Relaxed surfaces of Ba4Pb3Ti4Nb4O24 (P-42m)

Miller indices refer to the conventional cell with roughly a = 8.0 Å, c = 8.0 Å. A slab's termination, or an adsorbate's site, needn't be the most stable one. Unless it was free, the lattice is the bulk crystal's, which may come from another functional.

A (001) slab (8 Ba, 8 Nb, 48 O, 6 Pb and 8 Ti atoms), relaxed in r2SCAN with the first 39 atoms held:
78
Lattice="8.007 0 0 0 8.007 0 0 0 29.8972" pbc="T T F"
Ba 0 0 11.923
Ba 4.004 0 11.923
O 1.998 1.998 11.925
O 6.009 1.998 11.921
Ba 0 4.004 11.923
Ba 4.004 4.004 11.923
O 1.998 6.009 11.921
O 6.009 6.009 11.925
O 5.969 0.009 13.92
O 4.01 2.001 13.948
O 7.998 2.038 13.92
O 2.001 4.01 13.948
O 6.006 3.997 13.948
O 0.009 5.969 13.92
O 3.997 6.006 13.948
O 2.038 7.998 13.92
Nb 1.959 1.959 13.989
Ti 6.009 1.998 13.953
Ti 1.998 6.009 13.953
Nb 6.048 6.048 13.989
Pb 4.004 0 15.927
O 2.045 2.045 15.945
O 5.962 2.045 15.908
Pb 0 4.004 15.927
Pb 4.004 4.004 15.927
O 2.045 5.962 15.908
O 5.962 5.962 15.945
O 2.038 0.009 17.933
O 0.009 2.038 17.933
Ti 1.998 1.998 17.901
O 3.997 2.001 17.905
Nb 6.048 1.959 17.864
O 2.001 3.997 17.905
O 6.006 4.01 17.905
Nb 1.959 6.048 17.864
O 4.01 6.006 17.905
Ti 6.009 6.009 17.901
O 7.998 5.969 17.933
O 5.969 7.998 17.933
O 5.921 2.364 7.941
Pb 7.484 4.117 7.883
O 2.205 6.075 7.945
Pb 3.566 7.98 7.903
O 2.249 1.95 7.999
Pb 3.758 3.828 8.006
O 5.921 5.727 7.98
O 5.909 0.013 9.832
Nb 5.988 1.938 9.787
Ti 1.894 1.971 9.801
O 2.01 4 9.835
Nb 1.899 5.993 9.801
Ti 5.899 5.998 9.768
O 2.173 0.014 9.889
O 0.029 1.973 9.892
O 4.046 2.136 9.924
O 4.032 5.94 9.949
O 0.017 6.031 9.88
O 6.174 4.029 9.975
Ba 0 0 19.963
Ba 4.004 0 19.984
O 2 2 19.987
O 6.011 1.995 19.984
Ba 0 4.004 19.984
Ba 4.004 4.004 19.961
O 1.995 6.012 19.985
O 6.006 6.007 19.985
Nb 2.002 2.002 21.89
Ti 6.006 2.001 21.854
Ti 2.004 6.006 21.854
Nb 6.006 6.005 21.89
O 1.999 0 21.981
O 6.005 0 21.979
O 4.003 2.002 21.977
O 8.006 2.001 21.979
O 2.001 4.004 21.978
O 6.003 4.003 21.976
O 4 6.005 21.976
O 8.004 6.007 21.979

A (100) slab (8 Ba, 8 Nb, 48 O, 6 Pb and 8 Ti atoms), relaxed in r2SCAN with the first 39 atoms held:
78
Lattice="8.0079 0 0 0 8.007 0 0 0 29.864" pbc="T T F"
Pb 0 0 11.912
Ba 4.004 0 11.912
O 1.979 2.001 11.919
O 6.029 2.001 11.906
Pb 0 4.004 11.912
Ba 4.004 4.004 11.912
O 1.979 6.006 11.906
O 6.029 6.006 11.919
O 2.006 0.009 13.878
O 0.019 2.045 13.871
Ti 1.974 1.998 13.917
O 4.006 1.998 13.918
O 1.979 3.997 13.915
O 6.029 4.01 13.915
O 4.002 6.009 13.918
Ti 6.034 6.009 13.917
O 7.989 5.962 13.871
O 6.002 7.998 13.878
Nb 6.071 1.959 13.957
Nb 1.937 6.048 13.957
Ba 4.004 0 15.916
O 2.006 2.038 15.907
O 6.002 2.038 15.924
Pb 0 4.004 15.916
Ba 4.004 4.004 15.916
O 2.006 5.969 15.924
O 6.002 5.969 15.907
Nb 1.937 1.959 17.874
O 4.002 1.998 17.914
Ti 6.034 1.998 17.914
O 1.979 4.01 17.916
O 6.029 3.997 17.916
Ti 1.974 6.009 17.914
O 4.006 6.009 17.914
Nb 6.071 6.048 17.874
O 6.002 0.009 17.954
O 7.989 2.045 17.961
O 0.019 5.962 17.961
O 2.006 7.998 17.954
Ba 4.004 0 7.81
O 2.183 2.039 7.928
Ba 4.004 4.004 7.875
O 5.825 5.968 7.928
O 5.812 2.046 7.975
O 2.196 5.961 7.975
Pb 0 4.004 8.202
Ti 6 1.989 9.747
Ti 2.008 6.018 9.747
Nb 1.975 1.935 9.782
O 7.998 2.145 9.817
O 1.997 4.004 9.849
O 6.011 4.003 9.849
O 0.01 5.862 9.817
Nb 6.033 6.072 9.782
O 6.011 0.008 9.903
O 3.994 1.98 9.95
O 4.014 6.028 9.95
O 1.997 7.999 9.903
Pb 0 4.004 19.898
Ba 4.004 4.004 19.915
Ba 4.004 0 19.954
O 2.009 2.034 19.975
O 5.988 2.039 19.97
O 2.02 5.968 19.97
O 5.999 5.973 19.975
Pb 0 0 20.298
Ti 1.993 2.024 21.824
Ti 6.015 5.984 21.824
O 1.966 -0.001 21.921
O 6.042 0.001 21.921
O 0.006 1.993 21.92
Nb 5.984 2.036 21.857
Nb 2.024 5.971 21.857
O 8.001 6.014 21.92
O 4.009 1.999 21.976
O 1.998 3.998 21.984
O 6.01 4.009 21.984
O 3.999 6.008 21.976

A (110) slab (8 Ba, 8 Nb, 48 O, 6 Pb and 8 Ti atoms), relaxed in r2SCAN with the first 31 atoms held:
78
Lattice="8.0079 0 0 0 11.3237 0 0 0 27.133" pbc="T T F"
Ba 4.004 0 12.15
Nb 1.937 2.77 12.15
O 4.002 2.825 12.15
Ti 6.034 2.826 12.15
O 7.989 2.892 12.15
Pb 0 5.662 12.15
Ba 4.004 5.662 12.15
O 7.989 8.431 12.15
O 4.002 8.498 12.15
Ti 6.034 8.498 12.15
Nb 1.937 8.554 12.15
O 2.006 1.435 13.598
O 6.002 1.447 13.585
O 6.029 4.241 13.562
O 1.979 4.25 13.571
O 1.979 7.073 13.571
O 6.029 7.083 13.562
O 2.006 9.889 13.598
O 6.002 9.876 13.585
Nb 6.071 0 14.92
O 0.019 5.662 14.92
O 0.019 0 15.042
Ti 1.974 0 14.976
O 4.006 0 14.976
Pb 0 2.831 14.981
Ba 4.004 2.831 14.981
Ti 1.974 5.662 14.986
O 4.006 5.662 14.987
Nb 6.071 5.662 15.042
Pb 0 8.493 14.981
Ba 4.004 8.493 14.981
O 5.393 0.236 8.131
O 1.93 4.165 8.136
O 6.1 4.163 8.11
O 1.919 7.1 8.121
O 6.093 7.15 8.124
O 2.887 11.21 8.344
Ba 3.999 2.673 8.756
Ba 3.949 8.582 8.847
O 0.093 11.275 8.842
Pb 0.078 3.281 9.118
Pb 0.069 8.026 9.087
Ti 2.058 5.64 9.174
Nb 5.927 5.647 9.211
O 3.997 5.656 9.369
O 0.009 5.655 9.525
Nb 6.376 0.036 9.561
Ti 1.767 11.314 9.593
O 2.155 1.474 10.619
O 5.82 9.869 10.559
O 5.892 1.469 10.658
O 2.124 9.888 10.677
O 1.958 4.238 10.842
O 6.026 4.244 10.847
O 1.982 7.12 10.821
O 6.022 7.102 10.852
O 2.143 1.376 16.342
O 5.968 9.8 16.285
O 5.945 4.178 16.417
O 2.073 9.872 16.407
O 5.953 1.324 16.463
O 2.126 6.961 16.525
O 5.963 6.959 16.464
O 2.075 4.122 16.634
Ti 6.272 2.797 17.613
O 0.011 8.357 17.647
Nb 1.362 2.617 17.692
Nb 1.891 8.569 17.702
Ti 6.028 8.741 17.743
Ba 4.021 5.52 17.817
O 4.09 8.4 17.917
Ba 3.966 0.123 18.152
O 4.821 2.79 18.569
O 7.795 3.278 18.563
O 1.689 1.246 18.977
O 6.276 9.979 18.999
O 1.901 9.551 19.312
Pb 0.288 10.988 19.894

A (001) slab (16 Ba, 16 Nb, 96 O, 12 Pb and 16 Ti atoms), relaxed in r2SCAN with the first 62 atoms held:
156
Lattice="8.007 0 0 0 16.0141 0 0 0 31.8533" pbc="T T F"
O 2.038 0.009 13.92
O 0.009 2.038 13.92
O 3.997 2.001 13.948
O 2.001 3.997 13.948
O 6.006 4.01 13.948
O 4.01 6.006 13.948
O 7.998 5.969 13.92
O 2.038 8.016 13.92
O 5.969 7.998 13.92
O 0.009 10.045 13.92
O 3.997 10.008 13.948
O 2.001 12.004 13.948
O 6.006 12.017 13.948
O 4.01 14.013 13.948
O 7.998 13.976 13.92
O 5.969 16.005 13.92
Ti 1.998 1.998 13.953
Nb 6.048 1.959 13.989
Nb 1.959 6.048 13.989
Ti 6.009 6.009 13.953
Ti 1.998 10.005 13.953
Nb 6.048 9.966 13.989
Ti 6.009 14.016 13.953
Nb 1.959 14.055 13.989
Pb 4.004 0 15.927
O 2.045 2.045 15.908
O 5.962 2.045 15.945
Pb 0 4.004 15.927
Pb 4.004 4.004 15.927
O 2.045 5.962 15.945
O 5.962 5.962 15.908
Pb 4.004 8.007 15.927
O 2.045 10.052 15.908
O 5.962 10.052 15.945
Pb 0 12.011 15.927
Pb 4.004 12.011 15.927
O 2.045 13.969 15.945
O 5.962 13.969 15.908
O 5.969 0.009 17.933
Nb 1.959 1.959 17.864
O 4.01 2.001 17.905
Ti 6.009 1.998 17.901
O 7.998 2.038 17.933
O 2.001 4.01 17.905
O 6.006 3.997 17.905
O 0.009 5.969 17.933
Ti 1.998 6.009 17.901
O 3.997 6.006 17.905
Nb 6.048 6.048 17.864
O 2.038 7.998 17.933
O 5.969 8.016 17.933
Nb 1.959 9.966 17.864
O 4.01 10.008 17.905
Ti 6.009 10.005 17.901
O 7.998 10.045 17.933
O 2.001 12.017 17.905
O 6.006 12.004 17.905
O 0.009 13.976 17.933
Ti 1.998 14.016 17.901
O 3.997 14.013 17.905
Nb 6.048 14.055 17.864
O 2.038 16.005 17.933
O 1.907 10.195 7.931
Pb 0.051 11.581 7.926
O 2.275 13.937 7.944
O 5.615 13.958 7.929
O 6.091 10.25 7.979
Pb 4.264 11.763 7.984
Pb 3.857 15.555 7.965
O 2.059 0.119 9.705
Nb 2.057 9.852 9.744
Ti 2.008 13.893 9.71
O 5.981 0.067 9.823
O 2.013 4.024 9.833
Ti 6.055 9.851 9.755
O 4.016 10.046 9.841
Nb 6.08 14.046 9.757
O 8.004 13.982 9.823
O 0.007 2.026 9.915
O 4.03 2.034 9.862
O 6.019 4.006 9.859
O 0.011 5.993 9.908
O 4.019 6 9.905
O 2.004 7.955 9.88
O 6.036 7.981 9.865
O 8.001 10.118 9.89
O 2.015 12.042 9.927
O 5.908 12.077 9.891
Nb 1.966 2.035 9.98
Ti 5.979 2.021 10.027
Ti 1.998 5.955 10.023
Nb 6.007 5.959 9.985
O 3.952 14.146 9.978
O 2.009 2.014 11.869
O 6.003 2.017 11.878
Ba 4.003 3.999 11.929
Ba 7.999 4.003 11.915
O 2.001 5.977 11.878
O 6.01 5.986 11.878
Ba 0.011 8.055 11.92
Ba 4.015 8.052 11.903
O 2.008 9.973 11.895
O 6.009 9.974 11.92
Ba 0.007 11.999 11.892
Ba 4.009 12.02 11.904
O 6.02 14.057 11.895
Ba 0.006 15.949 11.895
Ba 3.995 15.954 11.906
O 1.967 14.059 11.961
Ba 3.992 0.045 19.95
Ba 7.996 0.048 19.933
O 1.998 1.967 19.933
Ba 3.998 4.013 19.949
O 6.04 6.052 19.892
Ba 4.012 7.946 19.947
Ba 0.008 12.01 19.939
Ba 4.004 12.006 19.924
O 5.999 1.966 19.958
Ba 8 3.992 19.961
O 1.987 6.05 19.958
Ba 8.001 7.942 19.958
O 2.004 10.024 19.975
O 5.999 10.021 19.984
O 1.997 13.993 19.975
O 6.006 13.984 19.976
Ti 2.028 10.028 21.826
Ti 6.009 13.962 21.83
O 5.992 4.035 21.926
O 4.055 6.139 21.875
Nb 6.041 10.042 21.873
O 8 10.033 21.938
Nb 2 13.966 21.868
O 3.988 14.008 21.949
O 7.996 14 21.945
O 3.991 2.039 22.012
O 0.006 2.111 21.963
O 2.099 4.07 21.962
O 0.003 5.975 22.03
O 2.027 8.074 22.03
O 3.977 10.041 21.992
O 1.988 12.013 21.994
O 5.994 12.031 22.02
O 1.971 15.988 21.988
O 6.003 15.962 21.974
Ti 1.952 1.844 22.099
Nb 5.95 1.845 22.109
Ti 5.999 5.886 22.143
Nb 1.927 6.039 22.096
O 5.948 8.126 22.148
O 1.916 2.243 23.874
O 6.1 2.188 23.922
Pb 7.956 3.574 23.927
Pb 3.743 3.756 23.87
O 5.732 5.93 23.909
O 2.392 5.951 23.924
Pb 4.15 7.548 23.888
